Relaxed point defects in Sn5W8O22 (P63/m)

Each is one defect in a periodic cell, named by the atoms that it adds and removes. Nearby atoms may have rearranged, and its site needn't be the most stable one. Unless it was free, the lattice is the bulk crystal's, which may come from another functional.

One O vacancy (O131Sn30W48), relaxed in r2SCAN+U:
209
Lattice="-11.6085 -6.7022 0 11.6085 -6.7022 0 0 0 18.633" pbc="T T T"
O 0.547 -10.627 0.075
O -1.75 -8.579 0.055
O 5.989 -8.579 0.056
O -6.555 -7.6 0.055
O 1.184 -7.599 0.056
O 8.929 -7.618 0.075
O -3.305 -3.929 0.055
O 4.435 -3.928 0.056
O 2.131 -1.863 0.076
W 1.076 -12.283 1.119
W -3.444 -8.195 1.116
W 4.296 -8.195 1.118
W -5.375 -6.326 1.116
W 2.363 -6.326 1.118
W 10.098 -6.331 1.118
W -2.791 -5.588 1.116
W 4.948 -5.587 1.118
W 0.432 -1.494 1.119
Sn -7.723 -8.939 1.283
Sn -0.006 -8.921 1.282
Sn -3.88 -2.248 1.283
O -0.469 -11.873 2.315
O 2.271 -11.111 2.327
O -3.021 -9.814 2.318
O 4.724 -9.816 2.319
O -4.995 -7.89 2.283
O 2.745 -7.891 2.284
O -10.049 -7.063 2.316
O -2.279 -7.084 2.283
O 5.46 -7.082 2.284
O -6.988 -5.883 2.318
O 0.746 -5.887 2.319
O 8.485 -5.884 2.326
O -4.335 -5.135 2.283
O 3.402 -5.135 2.284
O -1.6 -4.412 2.317
O 6.137 -4.406 2.32
O 0.851 -3.114 2.327
O -1.093 -1.171 2.316
W -7.735 -4.469 3.17
W -0.003 -4.473 3.17
W 7.736 -4.466 3.17
O -2.444 -11.357 4.658
Sn -0.311 -11.436 4.659
O -4.401 -9.825 4.659
O 3.351 -9.829 4.658
Sn -5.526 -8.005 4.659
Sn 2.219 -8.012 4.657
Sn -1.914 -7.486 4.658
Sn 5.829 -7.477 4.659
Sn -9.747 -7.418 4.658
O -3.869 -6.703 4.658
O 3.869 -6.702 4.658
O -8.614 -5.611 4.658
O -0.901 -5.6 4.658
O 6.837 -5.589 4.658
O -6.308 -4.682 4.658
O 1.421 -4.689 4.658
Sn -4.168 -4.617 4.658
Sn 3.561 -4.618 4.658
O -0.552 -3.14 4.659
Sn -1.551 -1.254 4.658
W -3.872 -11.166 6.146
W -7.735 -4.468 6.146
W -0.001 -4.471 6.146
O -0.468 -11.873 7.001
O 2.271 -11.11 6.99
O -3.02 -9.813 6.999
O 4.724 -9.815 6.998
O -4.994 -7.889 7.034
O 2.745 -7.891 7.032
O -10.048 -7.063 7.001
O -2.278 -7.083 7.034
O 5.46 -7.081 7.032
O -6.988 -5.881 6.999
O 0.746 -5.886 6.997
O 8.487 -5.882 6.989
O -4.335 -5.134 7.034
O 3.402 -5.135 7.032
O -1.599 -4.412 6.999
O 6.138 -4.405 6.998
O 0.853 -3.114 6.99
O -1.092 -1.171 7.001
Sn -7.723 -8.938 8.034
Sn -0.006 -8.921 8.034
Sn -3.881 -2.247 8.034
W 1.077 -12.283 8.198
W -3.443 -8.194 8.2
W 4.296 -8.194 8.199
W -5.374 -6.325 8.2
W 2.364 -6.326 8.198
W 10.099 -6.331 8.198
W -2.79 -5.587 8.2
W 4.948 -5.586 8.199
W 0.433 -1.494 8.198
O 0.547 -10.627 9.241
O 8.929 -7.617 9.241
O 2.132 -1.863 9.241
O -1.75 -8.579 9.262
O 5.988 -8.579 9.261
O -6.554 -7.599 9.261
O 1.184 -7.599 9.261
O -3.304 -3.929 9.261
O 4.435 -3.928 9.26
O -2.123 -11.53 9.362
O -4.436 -9.476 9.373
O 3.303 -9.476 9.371
O -8.924 -5.801 9.363
O -1.183 -5.806 9.373
O 6.555 -5.805 9.371
O -5.988 -4.824 9.372
O 1.749 -4.824 9.371
O -0.562 -2.776 9.363
W -0.428 -11.914 10.429
W -4.948 -7.817 10.436
W 2.791 -7.818 10.434
W -10.103 -7.076 10.429
W -2.364 -7.079 10.436
W 5.375 -7.078 10.434
W -4.296 -5.21 10.435
W 3.442 -5.21 10.433
W -1.077 -1.116 10.429
Sn -7.739 -4.468 10.585
Sn 0 -4.468 10.585
Sn 7.739 -4.468 10.585
O 1.124 -12.212 11.593
O -0.852 -10.293 11.633
O -6.14 -8.996 11.638
O 1.599 -8.998 11.636
O -3.403 -8.271 11.602
O 4.336 -8.269 11.6
O -8.488 -7.521 11.634
O -0.747 -7.522 11.638
O 6.992 -7.52 11.636
O -5.461 -6.322 11.602
O 2.278 -6.323 11.6
O 10.014 -6.325 11.593
O -2.745 -5.514 11.602
O 4.993 -5.513 11.6
O -4.721 -3.588 11.638
O 3.016 -3.588 11.636
O -2.27 -2.293 11.634
O 0.471 -1.57 11.593
W 0 -8.939 12.485
W -3.868 -2.233 12.485
W 3.868 -2.233 12.485
Sn 1.649 -12.097 13.975
O 0.519 -10.283 13.975
Sn -3.563 -8.785 13.975
Sn 4.179 -8.784 13.975
O -1.424 -8.719 13.975
O 6.318 -8.713 13.975
O -6.838 -7.813 13.975
O 0.904 -7.817 13.975
O 8.645 -7.814 13.975
O -3.87 -6.703 13.975
O 3.869 -6.702 13.975
Sn -5.827 -5.927 13.975
Sn 1.911 -5.93 13.975
Sn 9.651 -5.928 13.975
Sn -2.22 -5.395 13.975
Sn 5.517 -5.393 13.975
O -3.346 -3.576 13.975
O 4.386 -3.577 13.975
Sn 0.308 -2.083 13.974
O 2.444 -2.01 13.975
O 0 0 13.975
W 0 -8.938 15.464
W -3.868 -2.234 15.464
W 3.867 -2.233 15.464
O -0.851 -10.293 16.316
O -6.141 -8.997 16.311
O 1.599 -8.998 16.313
O -3.403 -8.271 16.348
O 4.336 -8.27 16.349
O -8.488 -7.521 16.316
O -0.748 -7.522 16.311
O 6.993 -7.521 16.314
O -5.462 -6.323 16.348
O 2.278 -6.323 16.349
O -2.745 -5.515 16.348
O 4.993 -5.514 16.349
O -4.721 -3.589 16.311
O 3.016 -3.589 16.313
O -2.269 -2.294 16.316
O 1.124 -12.212 16.357
O 10.014 -6.325 16.356
O 0.47 -1.57 16.357
Sn -7.739 -4.469 17.364
Sn -0.001 -4.469 17.364
Sn 7.739 -4.469 17.364
W -0.429 -11.914 17.52
W -4.949 -7.818 17.514
W 2.791 -7.819 17.516
W -10.103 -7.077 17.521
W -2.365 -7.079 17.514
W 5.375 -7.078 17.516
W -4.297 -5.211 17.514
W 3.442 -5.21 17.516
W -1.077 -1.117 17.52
O -2.123 -11.53 18.586
O -4.437 -9.477 18.577
O 3.303 -9.477 18.578
O -8.924 -5.801 18.587
O -1.184 -5.807 18.577
O 6.555 -5.805 18.578
O -5.989 -4.825 18.577
O 1.749 -4.825 18.578
O -0.562 -2.776 18.587

In in place of one Sn atom (InO132Sn29W48, charge -1), loosely relaxed in r2SCAN:
210
Lattice="11.6026 6.6988 0 0 13.3976 0 0 0 18.6323" pbc="T T T"
O 0.599 2.724 0.042
O 1.209 5.856 0.04
O 4.446 9.474 0.045
O 2.113 11.509 0.046
O 9.792 11.519 0.043
O 5.043 12.513 0.045
O 5.987 4.828 0.053
O 8.92 5.798 0.052
O 8.295 16.171 0.052
W 1.072 1.111 1.1
W 4.296 5.217 1.112
W 2.369 7.072 1.098
W 10.103 7.066 1.111
W 4.941 7.817 1.112
W 0.429 11.905 1.112
W 8.162 11.907 1.104
W 6.224 13.77 1.117
W 8.803 14.513 1.113
Sn 7.733 4.465 1.279
Sn 3.868 11.165 1.27
In 0.005 4.467 1.538
O 2.271 2.292 2.316
O 4.729 3.585 2.316
O 2.76 5.527 2.292
O 5.464 6.327 2.282
O 0.746 7.521 2.313
O 8.475 7.506 2.318
O 11.139 8.241 2.292
O 3.409 8.283 2.283
O 6.131 9.001 2.321
O 0.862 10.282 2.319
O 8.584 10.279 2.315
O 6.59 12.211 2.285
O 1.598 13.001 2.285
O 9.299 13.028 2.294
O 4.604 14.207 2.323
O 7.255 14.972 2.279
O 9.998 15.703 2.319
O 10.479 18.896 2.28
W 3.867 2.234 3.167
W 7.735 8.93 3.166
W 11.601 15.63 3.165
Sn 2.2 5.391 4.618
Sn 5.826 5.92 4.645
Sn 3.564 8.788 4.627
Sn 11.301 8.793 4.616
Sn 6.074 12.09 4.621
Sn 1.961 12.616 4.627
Sn 9.7 12.609 4.617
Sn 7.43 15.481 4.642
Sn 9.946 18.79 4.643
O 3.34 3.582 4.651
O 3.865 6.7 4.654
O 6.828 7.802 4.658
O 1.43 8.712 4.653
O 9.165 8.714 4.651
O 7.209 10.28 4.653
O 0 13.396 4.653
O 7.732 13.395 4.653
O 2.961 14.502 4.655
O 10.698 14.499 4.651
O 5.298 15.413 4.656
O 11.079 16.98 4.657
W 3.866 2.233 6.138
W 0 8.931 6.138
W 7.735 8.933 6.138
O 2.267 2.301 6.993
O 4.723 3.585 6.992
O 2.741 5.511 7.04
O 5.456 6.32 7.033
O 0.742 7.513 6.992
O 8.479 7.516 6.991
O 3.4 8.267 7.037
O 11.135 8.269 7.04
O 6.137 9.001 6.994
O 0.856 10.281 6.995
O 8.592 10.284 6.992
O 6.61 12.211 7.036
O 1.589 13.019 7.035
O 9.326 13.018 7.037
O 4.609 14.214 6.994
O 7.269 14.967 7.035
O 10.003 15.697 6.99
O 10.477 18.91 7.035
Sn 0.001 4.466 8.036
Sn 7.736 4.466 8.037
Sn 3.869 11.165 8.032
W 1.075 1.113 8.199
W 4.291 5.209 8.2
W 2.365 7.075 8.2
W 10.101 7.077 8.2
W 4.944 7.812 8.199
W 0.424 11.909 8.199
W 8.16 11.91 8.199
W 6.234 13.774 8.199
W 8.813 14.509 8.199
O 0.57 2.773 9.264
O 5.983 4.821 9.261
O 1.183 5.807 9.265
O 8.918 5.807 9.262
O 4.436 9.471 9.261
O 2.116 11.52 9.259
O 9.851 11.519 9.262
O 5.051 12.505 9.262
O 8.305 16.17 9.261
O 3.298 3.928 9.371
O 6.552 7.593 9.369
O 1.75 8.577 9.371
O 9.487 8.578 9.372
O 7.167 10.626 9.369
O 2.685 14.292 9.369
O 10.42 14.29 9.369
O 5.619 15.275 9.37
O 11.033 17.325 9.369
W 2.79 5.587 10.434
W 5.369 6.322 10.43
W 3.441 8.189 10.43
W 11.179 8.188 10.432
W 6.659 12.285 10.429
W 1.502 13.022 10.428
W 9.237 13.021 10.432
W 7.312 14.887 10.43
W 10.526 18.986 10.43
Sn 3.868 2.234 10.595
Sn 7.735 8.932 10.595
Sn 11.601 15.631 10.595
O 1.126 1.187 11.596
O 1.6 4.401 11.644
O 4.335 5.132 11.595
O 6.994 5.886 11.637
O 2.278 7.08 11.598
O 10.014 7.078 11.597
O 4.992 7.887 11.595
O 3.007 9.816 11.632
O 10.749 9.813 11.642
O 5.468 11.094 11.633
O 0.468 11.83 11.594
O 8.201 11.829 11.596
O 3.129 12.585 11.632
O 10.859 12.581 11.642
O 6.146 13.777 11.596
O 8.859 14.585 11.595
O 6.877 16.514 11.635
O 9.334 17.796 11.637
W 0.001 4.467 12.499
W 7.735 4.467 12.49
W 3.868 11.165 12.484
Sn 1.659 1.31 13.994
O 0.524 3.117 13.982
Sn 4.171 4.614 14.011
O 6.305 4.689 13.974
O 0.907 5.595 13.983
O 8.643 5.592 13.975
O 3.869 6.703 13.972
Sn 1.905 7.478 13.995
Sn 9.643 7.478 14.011
Sn 5.527 8.007 13.981
O 4.392 9.815 13.968
Sn 0.304 11.31 13.981
Sn 8.041 11.31 13.992
O 2.437 11.384 13.968
O 10.173 11.385 13.983
O 4.774 12.294 13.969
O 0.003 13.397 13.972
O 7.734 13.398 13.972
Sn 5.774 14.178 13.982
Sn 9.392 14.705 14.01
O 8.255 16.514 13.974
W 0 4.465 15.479
W 7.734 4.467 15.462
W 3.867 11.165 15.455
O 1.125 1.173 16.342
O 1.602 4.395 16.319
O 4.342 5.135 16.341
O 6.998 5.89 16.308
O 2.29 7.086 16.341
O 10.012 7.069 16.34
O 5 7.89 16.346
O 3.009 9.813 16.303
O 10.743 9.812 16.321
O 5.466 11.095 16.303
O 0.465 11.821 16.346
O 8.19 11.836 16.344
O 3.125 12.583 16.304
O 10.862 12.586 16.319
O 6.14 13.782 16.345
O 8.853 14.592 16.34
O 6.868 16.517 16.309
O 9.335 17.789 16.309
Sn 3.859 2.231 17.363
Sn 0.003 8.925 17.361
Sn 7.736 8.941 17.363
W 2.782 5.593 17.536
W 5.368 6.323 17.513
W 3.446 8.19 17.515
W 11.189 8.19 17.539
W 6.654 12.285 17.514
W 1.5 13.017 17.516
W 9.234 13.013 17.535
W 7.309 14.889 17.511
W 10.526 18.984 17.513
O 3.304 3.932 18.58
O 6.551 7.594 18.577
O 1.768 8.597 18.575
O 9.487 8.568 18.58
O 7.137 10.63 18.578
O 2.694 14.265 18.577
O 10.411 14.295 18.582
O 5.618 15.274 18.575
O 11.033 17.323 18.575

In in place of one Sn atom (InO132Sn29W48, charge +1), loosely relaxed in r2SCAN:
210
Lattice="11.6026 6.6988 0 0 13.3976 0 0 0 18.6323" pbc="T T T"
O 9.503 8.593 0.014
O 4.432 9.47 0.048
O 5.048 12.516 0.05
O 0.572 2.775 0.115
O 5.991 4.829 0.057
O 1.186 5.798 0.054
O 8.934 5.84 0.101
O 2.109 11.517 0.068
O 9.849 11.53 0.06
O 8.304 16.179 0.061
W 4.296 5.215 1.109
W 2.372 7.068 1.104
W 4.935 7.811 1.104
W 0.43 11.914 1.139
W 8.153 11.925 1.109
W 6.234 13.781 1.109
W 8.807 14.514 1.115
W 1.091 1.115 1.156
W 10.11 7.082 1.163
Sn 7.725 4.464 1.295
Sn 3.878 11.164 1.274
Sn 11.596 11.195 1.299
O 2.261 2.332 2.343
O 4.741 3.582 2.313
O 2.75 5.509 2.284
O 5.459 6.328 2.282
O 0.737 7.471 2.308
O 3.396 8.263 2.279
O 6.115 9.028 2.3
O 0.858 10.261 2.332
O 8.578 10.304 2.318
O 6.603 12.222 2.283
O 1.617 13.005 2.305
O 9.319 13.022 2.287
O 4.598 14.212 2.319
O 7.264 14.973 2.285
O 10.004 15.688 2.331
O 10.48 18.904 2.315
O 8.483 7.537 2.365
O 11.184 8.255 2.426
W 3.876 2.242 3.167
W 0.009 8.89 3.162
W 7.699 8.969 3.161
O 3.381 3.593 4.657
Sn 2.233 5.385 4.658
Sn 5.84 5.926 4.658
O 3.869 6.694 4.659
O 6.834 7.83 4.657
In 11.08 8.305 4.657
O 1.434 8.682 4.658
Sn 3.563 8.785 4.659
O 9.154 8.836 4.658
O 7.177 10.297 4.658
Sn 6.062 12.117 4.658
Sn 2.137 12.539 4.653
Sn 9.688 12.593 4.658
O 0.118 13.108 4.658
O 7.738 13.397 4.658
O 10.717 14.449 4.657
O 2.904 14.523 4.656
O 5.286 15.375 4.657
Sn 7.428 15.476 4.658
O 11.068 16.907 4.658
Sn 9.938 18.628 4.659
W 3.876 2.241 6.145
W 0.008 8.889 6.152
W 7.699 8.968 6.154
O 8.481 7.536 6.949
O 11.183 8.254 6.891
O 2.261 2.332 6.969
O 4.741 3.579 7.001
O 2.75 5.508 7.032
O 5.458 6.327 7.034
O 0.734 7.469 7.006
O 3.395 8.262 7.037
O 6.115 9.029 7.014
O 0.859 10.258 6.983
O 8.579 10.302 6.997
O 6.603 12.221 7.033
O 1.617 13.004 7.012
O 9.318 13.022 7.029
O 4.596 14.211 6.994
O 7.263 14.972 7.031
O 10.004 15.689 6.982
O 10.479 18.903 7.002
Sn 7.725 4.463 8.021
Sn 3.876 11.164 8.041
Sn 11.596 11.194 8.017
W 1.093 1.116 8.157
W 4.297 5.211 8.205
W 2.367 7.068 8.209
W 10.106 7.082 8.15
W 4.936 7.812 8.209
W 0.431 11.91 8.175
W 8.154 11.922 8.204
W 6.23 13.781 8.204
W 8.808 14.516 8.198
O 0.572 2.774 9.2
O 8.934 5.839 9.215
O 2.109 11.517 9.248
O 5.991 4.829 9.258
O 1.186 5.797 9.262
O 9.503 8.592 9.302
O 4.431 9.469 9.267
O 9.848 11.53 9.255
O 5.048 12.516 9.265
O 2.68 14.285 9.331
O 8.303 16.178 9.254
O 11.028 17.34 9.344
O 3.303 3.928 9.368
O 6.551 7.595 9.365
O 1.75 8.571 9.369
O 7.16 10.638 9.366
O 10.417 14.296 9.362
O 5.62 15.286 9.367
W 2.794 5.584 10.434
W 5.372 6.327 10.432
W 3.439 8.187 10.435
W 11.185 8.201 10.384
W 6.656 12.296 10.433
W 1.498 13.028 10.403
W 9.236 13.03 10.429
W 7.311 14.897 10.428
W 10.527 19.005 10.399
Sn 3.864 2.23 10.586
Sn 7.754 8.937 10.569
Sn 11.595 15.646 10.583
O 1.125 1.204 11.559
O 1.604 4.397 11.64
O 4.34 5.129 11.595
O 6.996 5.897 11.636
O 2.277 7.074 11.6
O 10.011 7.108 11.553
O 4.993 7.89 11.598
O 3.007 9.816 11.636
O 10.756 9.819 11.602
O 5.462 11.109 11.637
O 0.456 11.849 11.575
O 8.201 11.837 11.595
O 3.112 12.585 11.623
O 10.859 12.585 11.636
O 6.145 13.79 11.597
O 8.862 14.595 11.593
O 6.886 16.523 11.636
O 9.337 17.825 11.614
W 7.744 4.479 12.486
W 3.861 11.173 12.487
W 11.601 11.164 12.484
Sn 1.655 1.316 13.973
O 0.506 3.111 13.974
Sn 4.18 4.615 13.974
O 6.317 4.7 13.974
O 0.906 5.588 13.974
O 8.657 5.602 13.974
O 3.87 6.702 13.973
O 11.6 6.711 13.973
Sn 1.903 7.476 13.973
Sn 9.641 7.491 13.972
Sn 5.524 8.015 13.974
O 4.384 9.826 13.974
Sn 0.301 11.32 13.973
Sn 8.038 11.316 13.973
O 2.433 11.399 13.974
O 10.173 11.38 13.974
O 4.764 12.302 13.974
O 7.736 13.406 13.973
Sn 5.772 14.184 13.973
Sn 9.395 14.71 13.973
O 8.274 16.532 13.974
W 7.745 4.479 15.463
W 3.861 11.173 15.462
W 11.601 11.164 15.464
O 1.604 4.4 16.309
O 6.995 5.897 16.313
O 2.277 7.075 16.347
O 4.993 7.89 16.349
O 3.008 9.814 16.312
O 10.757 9.818 16.347
O 5.463 11.111 16.312
O 3.11 12.585 16.327
O 10.858 12.585 16.312
O 6.145 13.791 16.35
O 6.888 16.523 16.313
O 9.338 17.827 16.336
O 1.125 1.204 16.388
O 4.341 5.129 16.352
O 10.011 7.109 16.394
O 0.456 11.849 16.373
O 8.201 11.837 16.352
O 8.863 14.596 16.354
Sn 3.864 2.231 17.361
Sn 7.754 8.938 17.378
Sn 11.596 15.647 17.365
W 2.797 5.587 17.516
W 5.369 6.329 17.517
W 3.441 8.184 17.514
W 6.659 12.299 17.517
W 1.495 13.029 17.546
W 9.233 13.031 17.521
W 7.313 14.894 17.521
W 11.186 8.198 17.566
W 10.53 19.008 17.551
O 3.304 3.928 18.58
O 6.552 7.595 18.583
O 1.751 8.572 18.578
O 7.16 10.639 18.581
O 2.68 14.286 18.617
O 10.417 14.296 18.586
O 5.62 15.287 18.58
O 11.029 17.34 18.604

In in place of one Sn atom (InO132Sn29W48, atomic moments summing to 0.7 μB), loosely relaxed in r2SCAN:
210
Lattice="11.6026 6.6988 0 0 13.3976 0 0 0 18.6323" pbc="T T T"
O 0.594 2.744 0.049
O 1.194 5.841 0.049
O 5.983 4.824 0.055
O 8.92 5.805 0.054
O 4.444 9.474 0.056
O 2.115 11.512 0.058
O 9.814 11.513 0.052
O 5.042 12.51 0.056
O 8.301 16.168 0.055
W 1.08 1.104 1.112
W 4.294 5.214 1.115
W 2.371 7.084 1.111
W 10.104 7.072 1.115
W 4.95 7.817 1.116
W 0.426 11.901 1.117
W 8.149 11.911 1.112
W 6.226 13.777 1.116
W 8.805 14.509 1.115
In 0.002 4.466 1.191
Sn 7.735 4.466 1.28
Sn 3.868 11.164 1.284
O 2.261 2.308 2.318
O 4.723 3.587 2.319
O 2.736 5.511 2.278
O 5.458 6.322 2.283
O 0.739 7.505 2.318
O 8.48 7.515 2.32
O 3.407 8.272 2.287
O 11.138 8.274 2.277
O 6.14 9.004 2.323
O 0.858 10.276 2.322
O 8.599 10.286 2.318
O 6.601 12.214 2.289
O 1.59 13.011 2.289
O 9.326 13.014 2.281
O 4.602 14.214 2.322
O 7.264 14.968 2.283
O 10 15.695 2.32
O 10.478 18.907 2.283
W 3.862 2.238 3.171
W 7.741 8.934 3.172
W 11.6 15.623 3.172
Sn 2.209 5.392 4.644
Sn 11.298 8.784 4.649
Sn 9.694 12.617 4.645
O 3.342 3.585 4.655
Sn 5.831 5.92 4.661
O 3.866 6.697 4.656
O 11.601 6.697 4.656
O 6.83 7.805 4.658
O 1.428 8.706 4.656
O 9.167 8.712 4.657
Sn 3.561 8.787 4.652
O 7.215 10.283 4.657
Sn 6.075 12.089 4.652
Sn 1.963 12.618 4.652
O 7.734 13.397 4.657
O 2.956 14.507 4.656
O 10.695 14.498 4.655
O 5.294 15.411 4.657
Sn 7.428 15.486 4.662
O 11.079 16.976 4.657
Sn 9.944 18.785 4.66
W 3.867 2.232 6.144
W 0 8.931 6.144
W 7.734 8.933 6.144
O 2.267 2.301 6.995
O 4.725 3.584 6.994
O 2.742 5.511 7.033
O 5.456 6.32 7.032
O 0.741 7.511 6.995
O 8.477 7.514 6.994
O 3.4 8.266 7.036
O 11.136 8.267 7.034
O 6.135 9.001 6.996
O 0.857 10.282 6.997
O 8.594 10.283 6.996
O 6.61 12.21 7.035
O 1.588 13.019 7.034
O 9.324 13.018 7.031
O 4.608 14.211 6.995
O 7.267 14.965 7.034
O 10.002 15.698 6.993
O 10.478 18.909 7.034
Sn 0.001 4.466 8.035
Sn 7.735 4.466 8.038
Sn 3.868 11.164 8.038
W 1.075 1.112 8.202
W 4.291 5.21 8.201
W 2.366 7.074 8.202
W 10.102 7.076 8.203
W 4.942 7.81 8.202
W 0.424 11.91 8.203
W 8.16 11.91 8.202
W 6.235 13.773 8.203
W 8.811 14.509 8.2
O 0.569 2.772 9.262
O 5.982 4.821 9.261
O 1.183 5.805 9.263
O 8.918 5.807 9.263
O 4.437 9.469 9.263
O 2.114 11.52 9.262
O 9.851 11.52 9.26
O 5.052 12.505 9.263
O 8.305 16.168 9.261
O 3.297 3.928 9.369
O 6.551 7.591 9.369
O 1.752 8.576 9.37
O 9.487 8.577 9.37
O 7.166 10.627 9.369
O 2.684 14.291 9.369
O 10.419 14.29 9.367
O 5.62 15.275 9.37
O 11.032 17.326 9.37
W 2.791 5.586 10.43
W 5.367 6.322 10.429
W 3.441 8.186 10.429
W 11.178 8.188 10.43
W 6.661 12.285 10.429
W 1.5 13.023 10.428
W 9.237 13.022 10.429
W 7.312 14.885 10.429
W 10.526 18.986 10.43
Sn 3.868 2.234 10.594
Sn 7.734 8.932 10.594
Sn 11.601 15.631 10.594
O 1.124 1.188 11.597
O 1.6 4.399 11.64
O 4.334 5.13 11.597
O 6.992 5.884 11.637
O 2.278 7.078 11.599
O 10.013 7.079 11.598
O 4.991 7.885 11.597
O 3.008 9.814 11.633
O 10.746 9.814 11.639
O 5.469 11.095 11.634
O 0.467 11.831 11.597
O 8.203 11.83 11.597
O 3.127 12.585 11.634
O 10.86 12.583 11.639
O 6.147 13.776 11.598
O 8.861 14.585 11.596
O 6.878 16.511 11.636
O 9.335 17.797 11.638
W 0 4.467 12.491
W 7.734 4.466 12.489
W 3.868 11.165 12.484
O 0.002 0 13.975
Sn 1.659 1.309 13.976
O 0.522 3.118 13.979
Sn 4.172 4.612 13.984
O 6.305 4.689 13.976
O 0.907 5.594 13.979
O 8.644 5.591 13.976
O 3.869 6.701 13.975
Sn 1.906 7.48 13.976
Sn 9.641 7.478 13.985
Sn 5.527 8.007 13.969
O 4.391 9.816 13.97
Sn 0.305 11.31 13.969
Sn 8.04 11.311 13.975
O 2.439 11.385 13.971
O 10.173 11.387 13.979
O 4.775 12.292 13.971
O 7.735 13.399 13.975
Sn 5.773 14.178 13.969
Sn 9.393 14.706 13.985
O 8.255 16.513 13.976
W -0.001 4.467 15.465
W 7.734 4.466 15.462
W 3.868 11.165 15.455
O 1.129 1.177 16.35
O 1.599 4.405 16.317
O 4.338 5.136 16.349
O 6.997 5.888 16.312
O 2.284 7.088 16.349
O 10.016 7.071 16.347
O 3.01 9.814 16.309
O 10.751 9.81 16.318
O 5.466 11.098 16.31
O 3.125 12.582 16.309
O 10.853 12.58 16.319
O 8.852 14.586 16.349
O 6.872 16.515 16.315
O 9.334 17.79 16.314
O 4.999 7.891 16.352
O 0.467 11.82 16.353
O 8.19 11.831 16.352
O 6.137 13.781 16.352
Sn 3.859 2.235 17.358
Sn 0.001 8.925 17.359
Sn 7.739 8.939 17.359
W 2.795 5.595 17.518
W 5.374 6.327 17.519
W 3.449 8.195 17.518
W 11.183 8.179 17.519
W 6.649 12.289 17.52
W 1.504 13.012 17.519
W 9.225 13.021 17.521
W 7.304 14.888 17.52
W 10.527 18.978 17.519
O 3.296 3.937 18.578
O 6.556 7.594 18.581
O 1.761 8.589 18.58
O 9.495 8.574 18.577
O 7.15 10.63 18.582
O 2.689 14.277 18.581
O 10.411 14.285 18.58
O 5.615 15.279 18.581
O 11.031 17.32 18.582
